Relaxed structures from a DFT study of Se on Ru's site at the coherent twin boundary on (111) in Ru (Fm-3m)

They can include metastable forms and reference structures, such as a clean host or a free molecule. Learned potentials proposed many of the starting structures, and made any amorphous part.

A guest at one site (Ru191Se), relaxed in r2SCAN:
192
Lattice="8.0305 -4.6364 0 0 9.2729 0 0 0 34.8831" pbc="T T T"
Ru 4.014 -2.316 0.033
Ru 6.695 -2.318 0.033
Ru 0 0 0.04
Ru 2.677 -0.001 0.033
Ru 5.353 0 0.04
Ru 1.337 2.319 0.033
Ru 4.016 2.319 0.033
Ru 6.69 2.318 0.033
Ru 0.001 4.634 0.033
Ru 2.677 4.636 0.04
Ru 5.352 4.634 0.033
Ru 1.34 6.957 0.033
Ru 5.354 -3.091 2.234
Ru 8.027 -3.09 2.22
Ru 4.017 -0.777 2.22
Ru 6.684 -0.768 2.217
Ru 2.677 1.545 2.223
Ru 5.358 1.546 2.22
Ru 1.336 3.867 2.22
Ru 4.018 3.867 2.22
Ru 6.7 3.869 2.217
Ru 0 6.182 2.234
Ru 2.677 6.172 2.217
Ru 1.337 8.496 2.22
Ru 5.36 -1.553 4.383
Ru 2.677 -1.534 4.428
Ru 1.348 0.778 4.39
Ru 4.006 0.778 4.39
Ru 6.702 0.771 4.383
Ru 0.01 3.085 4.428
Ru 2.677 3.08 4.39
Ru 5.343 3.085 4.428
Ru 8.024 3.083 4.383
Ru 1.335 5.418 4.383
Ru 4.019 5.418 4.383
Ru 6.682 5.408 4.383
Ru 2.677 -0.059 6.548
Ru 1.287 2.348 6.548
Ru 4.067 2.348 6.548
Ru 6.692 -2.309 6.617
Ru 0.006 0.004 6.62
Ru 5.347 0.004 6.62
Ru 8.022 -0.004 6.617
Ru 6.692 2.328 6.617
Ru 2.677 4.629 6.62
Ru 5.362 4.632 6.617
Ru 1.346 6.95 6.617
Ru 4.007 6.95 6.617
Ru 5.354 -3.091 8.762
Ru 8.006 -3.103 8.762
Ru 4.038 -0.788 8.762
Ru 6.697 -0.775 8.762
Se 2.677 1.545 8.762
Ru 5.379 1.533 8.762
Ru 1.337 3.891 8.762
Ru 4.017 3.891 8.762
Ru 6.688 3.861 8.762
Ru 0 6.182 8.762
Ru 2.677 6.187 8.762
Ru 1.315 8.485 8.762
Ru 6.692 -2.309 10.906
Ru 0.006 0.004 10.903
Ru 5.347 0.004 10.903
Ru 8.022 -0.004 10.906
Ru 6.692 2.328 10.906
Ru 2.677 4.629 10.903
Ru 5.362 4.632 10.906
Ru 1.346 6.95 10.906
Ru 4.007 6.95 10.906
Ru 2.677 -0.059 10.976
Ru 1.287 2.348 10.976
Ru 4.067 2.348 10.976
Ru 5.36 -1.553 13.14
Ru 2.677 -1.534 13.095
Ru 1.348 0.778 13.133
Ru 4.006 0.778 13.133
Ru 6.702 0.771 13.14
Ru 0.01 3.085 13.095
Ru 2.677 3.08 13.133
Ru 5.343 3.085 13.095
Ru 8.024 3.083 13.14
Ru 1.335 5.418 13.14
Ru 4.019 5.418 13.14
Ru 6.682 5.408 13.14
Ru 5.354 -3.091 15.289
Ru 8.027 -3.09 15.304
Ru 4.017 -0.777 15.304
Ru 6.684 -0.768 15.306
Ru 2.677 1.545 15.3
Ru 5.358 1.546 15.304
Ru 1.336 3.867 15.304
Ru 4.018 3.867 15.304
Ru 6.7 3.869 15.306
Ru 0 6.182 15.289
Ru 2.677 6.172 15.306
Ru 1.337 8.496 15.304
Ru 4.014 -2.316 17.49
Ru 6.695 -2.318 17.49
Ru 0 0 17.484
Ru 2.677 -0.001 17.49
Ru 5.353 0 17.484
Ru 1.337 2.319 17.49
Ru 4.016 2.319 17.49
Ru 6.69 2.318 17.49
Ru 0.001 4.634 17.49
Ru 2.677 4.636 17.484
Ru 5.352 4.634 17.49
Ru 1.34 6.957 17.49
Ru 6.692 -3.863 19.68
Ru 2.677 -1.546 19.676
Ru 5.353 -1.546 19.68
Ru 1.338 0.772 19.675
Ru 4.016 0.772 19.675
Ru 6.692 0.773 19.68
Ru 0 3.091 19.676
Ru 2.677 3.091 19.675
Ru 5.354 3.091 19.676
Ru 1.338 5.409 19.68
Ru 4.016 5.409 19.68
Ru 0 7.727 19.68
Ru 5.354 -3.091 21.841
Ru 1.339 -0.772 21.843
Ru 4.015 -0.772 21.843
Ru 6.692 -0.772 21.842
Ru 0.001 1.546 21.843
Ru 2.677 1.545 21.849
Ru 5.353 1.546 21.843
Ru 1.339 3.863 21.843
Ru 4.015 3.863 21.843
Ru 6.693 3.864 21.842
Ru 0 6.182 21.841
Ru 2.677 6.181 21.842
Ru 4.016 -2.319 24.067
Ru 6.691 -2.319 24.067
Ru 0 0 24.067
Ru 2.677 0.001 24.066
Ru 5.354 0 24.067
Ru 1.339 2.318 24.066
Ru 4.015 2.318 24.066
Ru 6.693 2.318 24.067
Ru 0 4.637 24.067
Ru 2.677 4.637 24.067
Ru 5.354 4.637 24.067
Ru 1.338 6.954 24.067
Ru 6.693 -3.864 26.203
Ru 2.677 -1.546 26.203
Ru 5.353 -1.545 26.203
Ru 1.338 0.773 26.203
Ru 4.016 0.773 26.203
Ru 6.691 0.773 26.203
Ru 0 3.091 26.203
Ru 2.677 3.091 26.203
Ru 5.354 3.091 26.203
Ru 1.339 5.409 26.203
Ru 4.015 5.409 26.203
Ru 0 7.728 26.203
Ru 4.016 -2.319 28.339
Ru 6.691 -2.319 28.339
Ru 0 0 28.34
Ru 2.677 0.001 28.34
Ru 5.354 0 28.34
Ru 1.339 2.318 28.34
Ru 4.015 2.318 28.34
Ru 6.693 2.318 28.339
Ru 0 4.637 28.339
Ru 2.677 4.637 28.34
Ru 5.354 4.637 28.339
Ru 1.338 6.954 28.339
Ru 5.354 -3.091 30.565
Ru 1.339 -0.772 30.563
Ru 4.015 -0.772 30.563
Ru 6.692 -0.772 30.564
Ru 0.001 1.546 30.563
Ru 2.677 1.545 30.557
Ru 5.353 1.546 30.563
Ru 1.339 3.863 30.563
Ru 4.015 3.863 30.563
Ru 6.693 3.864 30.564
Ru 0 6.182 30.565
Ru 2.677 6.181 30.564
Ru 6.692 -3.863 32.727
Ru 2.677 -1.546 32.731
Ru 5.353 -1.546 32.727
Ru 1.338 0.772 32.731
Ru 4.016 0.772 32.731
Ru 6.692 0.773 32.727
Ru 0 3.091 32.731
Ru 2.677 3.091 32.731
Ru 5.354 3.091 32.731
Ru 1.338 5.409 32.727
Ru 4.016 5.409 32.727
Ru 0 7.727 32.727

A guest at one site (Ru191Se), relaxed in r2SCAN:
192
Lattice="8.0305 -4.6364 0 0 9.2729 0 0 0 34.8831" pbc="T T T"
Ru 4.011 -2.316 0.03
Ru 6.691 -2.315 0.032
Ru 0 0 0.033
Ru 2.68 -0.001 0.032
Ru 5.354 0 0.047
Ru 1.339 2.322 0.032
Ru 4.019 2.321 0.03
Ru 6.69 2.316 0.032
Ru 0 4.632 0.03
Ru 2.677 4.636 0.047
Ru 5.35 4.635 0.032
Ru 1.341 6.952 0.032
Ru 1.335 -0.771 2.218
Ru 4.021 -0.768 2.219
Ru 6.686 -0.77 2.219
Ru 0 1.541 2.218
Ru 5.355 1.539 2.219
Ru 1.345 3.866 2.219
Ru 4.01 3.868 2.219
Ru 6.696 3.866 2.218
Ru 2.676 6.175 2.219
Ru 5.358 -3.093 2.252
Ru 2.673 1.543 2.252
Ru 0 6.187 2.252
Ru 6.657 -3.843 4.35
Ru 1.374 0.793 4.35
Ru 0 7.686 4.35
Ru 5.35 -1.554 4.395
Ru 2.665 -1.539 4.41
Ru 4.01 0.78 4.395
Ru 6.701 0.774 4.395
Ru 0 3.077 4.41
Ru 2.68 3.083 4.395
Ru 5.366 3.098 4.41
Ru 1.33 5.411 4.395
Ru 4.021 5.416 4.395
Ru 4.015 -2.318 6.635
Ru 6.66 -2.248 6.613
Se 0 0 6.55
Ru 2.754 -0.007 6.613
Ru 5.354 0 6.635
Ru 4.016 2.318 6.635
Ru 6.648 2.255 6.613
Ru 1.371 2.388 6.613
Ru 0 4.636 6.635
Ru 2.677 4.636 6.635
Ru 5.277 4.63 6.613
Ru 1.383 6.892 6.613
Ru 5.362 -3.095 8.759
Ru 1.338 -0.773 8.789
Ru 4.017 -0.774 8.774
Ru 6.692 -0.77 8.774
Ru 0 1.545 8.789
Ru 2.669 1.541 8.759
Ru 5.351 1.544 8.774
Ru 1.338 3.866 8.774
Ru 4.013 3.862 8.774
Ru 6.692 3.864 8.789
Ru 0 6.191 8.759
Ru 2.679 6.181 8.774
Ru 4.018 -2.32 10.9
Ru 6.706 -2.305 10.911
Ru 0 0 10.909
Ru 2.682 -0.019 10.911
Ru 5.354 0 10.91
Ru 1.324 2.332 10.911
Ru 4.013 2.317 10.9
Ru 6.673 2.324 10.911
Ru 0 4.639 10.9
Ru 2.677 4.636 10.91
Ru 5.349 4.617 10.911
Ru 1.357 6.96 10.911
Ru 6.688 -3.861 13.135
Ru 5.355 -1.55 13.131
Ru 2.676 -1.545 13.123
Ru 1.343 0.775 13.135
Ru 4.011 0.774 13.131
Ru 6.696 0.776 13.131
Ru 0 3.09 13.123
Ru 2.676 3.086 13.131
Ru 5.355 3.092 13.123
Ru 1.335 5.412 13.131
Ru 4.02 5.411 13.131
Ru 0 7.722 13.135
Ru 5.353 -3.091 15.296
Ru 1.338 -0.772 15.295
Ru 4.015 -0.771 15.3
Ru 6.691 -0.774 15.3
Ru 0 1.545 15.295
Ru 2.677 1.546 15.296
Ru 5.355 1.545 15.3
Ru 1.339 3.863 15.3
Ru 4.016 3.865 15.3
Ru 6.693 3.864 15.295
Ru 0 6.181 15.296
Ru 2.675 6.182 15.3
Ru 4.015 -2.318 17.486
Ru 6.691 -2.317 17.486
Ru 0 0 17.483
Ru 2.678 0 17.486
Ru 5.354 0 17.486
Ru 1.339 2.319 17.486
Ru 4.015 2.318 17.486
Ru 6.692 2.317 17.486
Ru 0 4.637 17.486
Ru 2.677 4.636 17.486
Ru 5.352 4.637 17.486
Ru 1.339 6.953 17.486
Ru 6.693 -3.864 19.676
Ru 2.676 -1.545 19.677
Ru 5.354 -1.546 19.677
Ru 1.337 0.772 19.676
Ru 4.015 0.772 19.677
Ru 6.692 0.773 19.677
Ru 0 3.09 19.677
Ru 2.676 3.091 19.677
Ru 5.354 3.091 19.677
Ru 1.338 5.41 19.677
Ru 4.016 5.409 19.677
Ru 0 7.729 19.676
Ru 5.354 -3.091 21.841
Ru 1.34 -0.773 21.841
Ru 4.015 -0.773 21.841
Ru 6.692 -0.773 21.841
Ru 0 1.547 21.841
Ru 2.676 1.545 21.841
Ru 5.354 1.545 21.841
Ru 1.338 3.864 21.841
Ru 4.015 3.864 21.841
Ru 6.691 3.863 21.841
Ru 0 6.183 21.841
Ru 2.677 6.182 21.841
Ru 4.016 -2.319 24.066
Ru 6.692 -2.319 24.065
Ru 0 0 24.066
Ru 2.677 0 24.065
Ru 5.354 0 24.066
Ru 1.339 2.318 24.065
Ru 4.015 2.318 24.066
Ru 6.693 2.318 24.065
Ru 0 4.637 24.066
Ru 2.677 4.636 24.066
Ru 5.354 4.637 24.065
Ru 1.338 6.955 24.065
Ru 6.692 -3.864 26.202
Ru 2.677 -1.545 26.202
Ru 5.354 -1.545 26.203
Ru 1.339 0.773 26.202
Ru 4.016 0.773 26.203
Ru 6.692 0.772 26.203
Ru 0 3.091 26.202
Ru 2.677 3.091 26.203
Ru 5.354 3.091 26.202
Ru 1.339 5.409 26.203
Ru 4.015 5.409 26.203
Ru 0 7.727 26.202
Ru 4.016 -2.318 28.339
Ru 6.692 -2.319 28.338
Ru 0 0 28.336
Ru 2.677 0 28.338
Ru 5.354 0 28.34
Ru 1.339 2.318 28.338
Ru 4.015 2.318 28.339
Ru 6.693 2.318 28.338
Ru 0 4.637 28.339
Ru 2.677 4.636 28.34
Ru 5.354 4.637 28.338
Ru 1.338 6.955 28.338
Ru 5.352 -3.09 30.566
Ru 1.338 -0.773 30.563
Ru 4.015 -0.772 30.563
Ru 6.692 -0.773 30.563
Ru 0 1.545 30.563
Ru 2.679 1.546 30.566
Ru 5.354 1.545 30.563
Ru 1.339 3.863 30.563
Ru 4.015 3.864 30.563
Ru 6.692 3.864 30.563
Ru 0 6.18 30.566
Ru 2.676 6.182 30.563
Ru 6.691 -3.863 32.728
Ru 2.675 -1.545 32.732
Ru 5.353 -1.547 32.727
Ru 1.339 0.773 32.728
Ru 4.014 0.774 32.727
Ru 6.694 0.773 32.727
Ru 0 3.089 32.732
Ru 2.677 3.089 32.727
Ru 5.355 3.092 32.732
Ru 1.337 5.41 32.727
Ru 4.017 5.41 32.727
Ru 0 7.726 32.728

A guest at one site (Ru191Se), relaxed in r2SCAN:
192
Lattice="8.0305 -4.6364 0 0 9.2729 0 0 0 34.8831" pbc="T T T"
Ru 0.006 0.003 0.029
Ru 2.671 0.003 0.029
Ru 5.363 0.003 0.027
Ru 8.024 0.007 0.027
Ru 1.338 2.312 0.029
Ru 6.69 2.309 0.027
Ru 2.684 4.643 0.027
Ru 5.344 4.639 0.027
Ru 4.018 6.945 0.027
Ru 6.697 -2.321 0.057
Ru 4.01 2.315 0.057
Ru 1.338 6.96 0.057
Ru 5.357 -3.081 2.224
Ru 7.99 -3.067 2.166
Ru 4 -0.764 2.246
Ru 6.685 -0.781 2.224
Ru 2.718 1.569 2.166
Ru 5.35 1.556 2.224
Ru 1.338 3.846 2.246
Ru 4.022 3.855 2.224
Ru 6.707 3.872 2.246
Ru 0.011 6.18 2.224
Ru 2.666 6.18 2.224
Ru 1.338 8.453 2.166
Se 1.338 0.773 4.346
Ru 5.353 -1.545 4.399
Ru 7.998 -1.489 4.404
Ru 4.08 0.773 4.404
Ru 6.692 0.773 4.39
Ru 7.998 3.035 4.404
Ru 2.709 3.147 4.404
Ru 5.354 3.091 4.399
Ru 1.338 5.409 4.399
Ru 4.015 5.409 4.39
Ru 6.627 5.409 4.404
Ru 2.709 7.671 4.404
Ru 4.02 -2.301 6.631
Ru 6.706 -2.326 6.62
Ru 5.341 -0.013 6.631
Ru 4.002 2.31 6.62
Ru 6.688 2.336 6.631
Ru 0.017 4.632 6.631
Ru 2.66 4.632 6.631
Ru 5.366 4.624 6.631
Ru 1.338 6.971 6.62
Ru 2.72 -0.025 6.681
Ru 1.338 2.368 6.681
Ru 7.988 4.612 6.681
Ru 5.354 -3.091 8.771
Ru 8.028 -3.09 8.777
Ru 4.015 -0.772 8.754
Ru 6.692 -0.773 8.771
Ru 2.679 1.547 8.777
Ru 5.354 1.546 8.771
Ru 1.338 3.863 8.754
Ru 4.016 3.864 8.771
Ru 6.693 3.864 8.754
Ru 0 6.182 8.771
Ru 2.677 6.182 8.771
Ru 1.338 8.497 8.777
Ru 6.692 -2.318 10.899
Ru 0.005 0.003 10.921
Ru 2.672 0.003 10.921
Ru 5.355 0.004 10.906
Ru 8.027 -0.001 10.906
Ru 1.338 2.312 10.921
Ru 4.015 2.318 10.899
Ru 6.695 2.315 10.906
Ru 2.681 4.635 10.906
Ru 5.353 4.64 10.906
Ru 1.338 6.955 10.899
Ru 4.013 6.952 10.906
Ru 2.68 -1.545 13.132
Ru 5.351 -1.544 13.132
Ru 1.338 0.773 13.127
Ru 4.016 0.77 13.132
Ru 6.692 0.773 13.128
Ru 0.002 3.093 13.132
Ru 2.675 3.093 13.132
Ru 5.357 3.093 13.132
Ru 8.028 3.091 13.132
Ru 1.338 5.406 13.132
Ru 4.015 5.409 13.128
Ru 6.691 5.406 13.132
Ru 5.354 -3.09 15.297
Ru 8.029 -3.09 15.297
Ru 4.015 -0.772 15.292
Ru 6.692 -0.773 15.297
Ru 2.679 1.547 15.297
Ru 5.353 1.546 15.297
Ru 1.338 3.863 15.292
Ru 4.016 3.863 15.297
Ru 6.693 3.864 15.292
Ru 0.001 6.182 15.297
Ru 2.676 6.182 15.297
Ru 1.338 8.498 15.297
Ru 4.015 -2.319 17.486
Ru 6.692 -2.318 17.486
Ru 0.001 0 17.486
Ru 2.676 0 17.486
Ru 5.354 0 17.486
Ru 1.338 2.318 17.486
Ru 4.015 2.318 17.486
Ru 6.692 2.318 17.486
Ru -0.001 4.637 17.486
Ru 2.677 4.637 17.486
Ru 5.353 4.637 17.486
Ru 1.338 6.955 17.486
Ru 6.692 -3.864 19.675
Ru 2.677 -1.546 19.675
Ru 5.354 -1.545 19.675
Ru 1.338 0.773 19.675
Ru 4.016 0.772 19.675
Ru 6.692 0.773 19.675
Ru 0 3.092 19.675
Ru 2.677 3.092 19.675
Ru 5.354 3.091 19.675
Ru 1.338 5.409 19.675
Ru 4.015 5.409 19.675
Ru 0 7.727 19.675
Ru 5.354 -3.091 21.84
Ru 1.338 -0.773 21.84
Ru 4.015 -0.773 21.84
Ru 6.692 -0.773 21.84
Ru 0 1.545 21.84
Ru 2.677 1.545 21.84
Ru 5.353 1.546 21.84
Ru 1.338 3.864 21.84
Ru 4.015 3.863 21.84
Ru 6.692 3.864 21.84
Ru 0 6.182 21.84
Ru 2.676 6.182 21.84
Ru 4.015 -2.318 24.064
Ru 6.692 -2.318 24.064
Ru 0 0 24.064
Ru 2.677 0 24.064
Ru 5.353 0 24.064
Ru 1.338 2.319 24.064
Ru 4.016 2.318 24.064
Ru 6.693 2.318 24.064
Ru 0 4.636 24.064
Ru 2.677 4.636 24.064
Ru 5.354 4.637 24.064
Ru 1.338 6.954 24.064
Ru 6.692 -3.863 26.2
Ru 2.676 -1.545 26.2
Ru 5.355 -1.546 26.2
Ru 1.338 0.773 26.199
Ru 4.015 0.773 26.2
Ru 6.692 0.773 26.201
Ru 0 3.091 26.2
Ru 2.677 3.091 26.2
Ru 5.353 3.09 26.2
Ru 1.338 5.41 26.2
Ru 4.015 5.409 26.201
Ru 0 7.727 26.2
Ru 4.015 -2.318 28.335
Ru 6.69 -2.317 28.34
Ru 2.678 -0.001 28.338
Ru 5.354 0 28.335
Ru 1.338 2.32 28.338
Ru 4.017 2.319 28.34
Ru 6.693 2.318 28.335
Ru 0 4.636 28.335
Ru 2.677 4.636 28.335
Ru 5.354 4.637 28.335
Ru 8.029 4.636 28.338
Ru 1.338 6.952 28.34
Ru 5.355 -3.091 30.559
Ru 1.338 -0.773 30.559
Ru 4.014 -0.772 30.564
Ru 6.692 -0.774 30.559
Ru 0 1.545 30.559
Ru 2.677 1.545 30.559
Ru 5.353 1.546 30.559
Ru 1.338 3.862 30.564
Ru 4.015 3.863 30.559
Ru 6.694 3.865 30.564
Ru 0.001 6.183 30.559
Ru 2.676 6.183 30.559
Ru 2.679 -1.548 32.722
Ru 5.348 -1.542 32.721
Ru 1.338 0.773 32.724
Ru 4.018 0.772 32.722
Ru 6.692 0.773 32.739
Ru -0.001 3.094 32.722
Ru 2.678 3.094 32.722
Ru 5.359 3.094 32.721
Ru 8.028 3.089 32.722
Ru 1.338 5.403 32.721
Ru 4.015 5.409 32.739
Ru 6.689 5.408 32.722

A guest at one site (Ru191Se), relaxed in r2SCAN:
192
Lattice="8.0305 -4.6364 0 0 9.2729 0 0 0 34.8831" pbc="T T T"
Ru 6.697 -2.31 0.034
Ru 0.014 0.008 0.049
Ru 5.34 0.008 0.049
Ru 8.026 -0.008 0.034
Ru 6.687 2.326 0.034
Ru 2.677 4.62 0.049
Ru 5.358 4.628 0.034
Ru 1.348 6.955 0.034
Ru 4.006 6.955 0.034
Ru 5.354 -3.091 2.232
Ru 7.965 -3.09 2.231
Ru 4.047 -0.83 2.231
Ru 6.692 -0.772 2.232
Se 2.677 1.545 2.239
Ru 5.419 1.546 2.231
Ru 1.305 3.92 2.231
Ru 4.049 3.92 2.231
Ru 6.693 3.864 2.232
Ru 0 6.182 2.232
Ru 2.677 6.181 2.232
Ru 1.306 8.443 2.231
Ru 2.677 -1.529 4.385
Ru 5.361 -1.537 4.405
Ru 6.688 0.762 4.405
Ru 0.014 3.083 4.385
Ru 5.339 3.083 4.385
Ru 8.024 3.1 4.405
Ru 1.349 5.411 4.405
Ru 4.004 5.411 4.405
Ru 6.696 5.399 4.405
Ru 1.299 0.75 4.465
Ru 4.055 0.75 4.465
Ru 2.677 3.136 4.465
Ru 4.025 -2.325 6.637
Ru 6.681 -2.324 6.637
Ru 0.009 0.005 6.597
Ru 2.677 0.009 6.634
Ru 5.345 0.005 6.597
Ru 1.347 2.314 6.634
Ru 4.007 2.314 6.634
Ru 6.703 2.313 6.637
Ru -0.001 4.648 6.637
Ru 2.677 4.626 6.597
Ru 5.354 4.648 6.637
Ru 1.328 6.948 6.637
Ru 5.354 -3.091 8.761
Ru 8.029 -3.094 8.769
Ru 4.019 -0.773 8.769
Ru 6.694 -0.774 8.771
Ru 2.677 1.545 8.771
Ru 5.356 1.542 8.769
Ru 1.34 3.867 8.769
Ru 4.014 3.867 8.769
Ru 6.69 3.862 8.771
Ru 0 6.182 8.761
Ru 2.677 6.184 8.771
Ru 1.335 8.5 8.769
Ru 4.011 -2.314 10.911
Ru 6.698 -2.317 10.911
Ru 2.677 -0.006 10.903
Ru 5.356 -0.001 10.898
Ru 1.333 2.321 10.903
Ru 4.021 2.321 10.903
Ru 6.687 2.32 10.911
Ru 0.001 4.631 10.911
Ru 2.677 4.639 10.898
Ru 5.352 4.631 10.911
Ru 8.029 4.635 10.898
Ru 1.343 6.959 10.911
Ru 6.69 -3.862 13.129
Ru 2.677 -1.545 13.126
Ru 5.353 -1.548 13.129
Ru 1.34 0.774 13.129
Ru 4.013 0.774 13.129
Ru 6.694 0.774 13.129
Ru 0.001 3.091 13.126
Ru 2.677 3.089 13.129
Ru 5.353 3.091 13.126
Ru 1.336 5.41 13.129
Ru 4.018 5.41 13.129
Ru 0.001 7.725 13.129
Ru 5.354 -3.091 15.292
Ru 1.337 -0.772 15.295
Ru 4.016 -0.772 15.295
Ru 6.692 -0.773 15.296
Ru 0 1.544 15.295
Ru 2.677 1.545 15.291
Ru 5.354 1.544 15.295
Ru 1.339 3.864 15.295
Ru 4.014 3.864 15.295
Ru 6.692 3.864 15.296
Ru 0 6.182 15.292
Ru 2.677 6.182 15.296
Ru 4.016 -2.318 17.484
Ru 6.692 -2.318 17.484
Ru 0 0 17.483
Ru 2.677 0 17.484
Ru 5.354 0 17.483
Ru 1.339 2.318 17.484
Ru 4.015 2.318 17.484
Ru 6.692 2.318 17.484
Ru 0 4.637 17.484
Ru 2.677 4.637 17.483
Ru 5.353 4.637 17.484
Ru 1.338 6.955 17.484
Ru 6.692 -3.864 19.673
Ru 2.677 -1.546 19.674
Ru 5.354 -1.545 19.673
Ru 1.338 0.773 19.674
Ru 4.015 0.773 19.674
Ru 6.692 0.772 19.673
Ru 0 3.091 19.674
Ru 2.677 3.091 19.674
Ru 5.354 3.091 19.674
Ru 1.339 5.409 19.673
Ru 4.015 5.409 19.673
Ru 0 7.728 19.673
Ru 5.354 -3.091 21.839
Ru 1.339 -0.773 21.839
Ru 4.015 -0.773 21.839
Ru 6.692 -0.773 21.838
Ru 0 1.546 21.839
Ru 2.677 1.545 21.839
Ru 5.353 1.546 21.839
Ru 1.338 3.863 21.839
Ru 4.015 3.863 21.839
Ru 6.692 3.864 21.838
Ru 0 6.182 21.839
Ru 2.677 6.182 21.838
Ru 4.015 -2.319 24.062
Ru 6.691 -2.318 24.062
Ru 0.001 0 24.063
Ru 2.677 0 24.063
Ru 5.353 0 24.063
Ru 1.339 2.318 24.063
Ru 4.015 2.318 24.063
Ru 6.693 2.318 24.062
Ru 0 4.637 24.062
Ru 2.677 4.636 24.063
Ru 5.354 4.637 24.062
Ru 1.338 6.954 24.062
Ru 6.693 -3.863 26.199
Ru 2.677 -1.546 26.201
Ru 5.353 -1.545 26.199
Ru 1.338 0.773 26.2
Ru 4.015 0.773 26.2
Ru 6.692 0.773 26.199
Ru -0.001 3.091 26.201
Ru 2.677 3.091 26.2
Ru 5.354 3.091 26.201
Ru 1.338 5.409 26.199
Ru 4.015 5.409 26.199
Ru 0 7.728 26.199
Ru 4.012 -2.316 28.334
Ru 6.695 -2.317 28.334
Ru 0.001 0 28.341
Ru 2.677 -0.003 28.335
Ru 5.353 0 28.341
Ru 1.336 2.32 28.335
Ru 4.018 2.32 28.335
Ru 6.689 2.32 28.334
Ru 0 4.633 28.334
Ru 2.677 4.635 28.341
Ru 5.354 4.633 28.334
Ru 1.341 6.956 28.334
Ru 5.354 -3.091 30.572
Ru 8.027 -3.092 30.555
Ru 4.018 -0.775 30.555
Ru 6.686 -0.769 30.555
Ru 2.677 1.545 30.556
Ru 5.357 1.544 30.555
Ru 1.338 3.867 30.555
Ru 4.016 3.867 30.555
Ru 6.698 3.867 30.555
Ru 0 6.182 30.572
Ru 2.677 6.175 30.555
Ru 1.336 8.498 30.555
Ru 5.355 -1.553 32.721
Ru 1.343 0.776 32.72
Ru 4.01 0.776 32.72
Ru 6.699 0.776 32.721
Ru 2.677 3.085 32.72
Ru 8.03 3.083 32.721
Ru 1.332 5.414 32.721
Ru 4.021 5.414 32.721
Ru 6.685 5.412 32.721
Ru 2.677 -1.536 32.756
Ru 0.008 3.086 32.756
Ru 5.345 3.086 32.756
Ru 2.677 -0.042 34.865
Ru 1.302 2.339 34.865
Ru 4.052 2.339 34.865
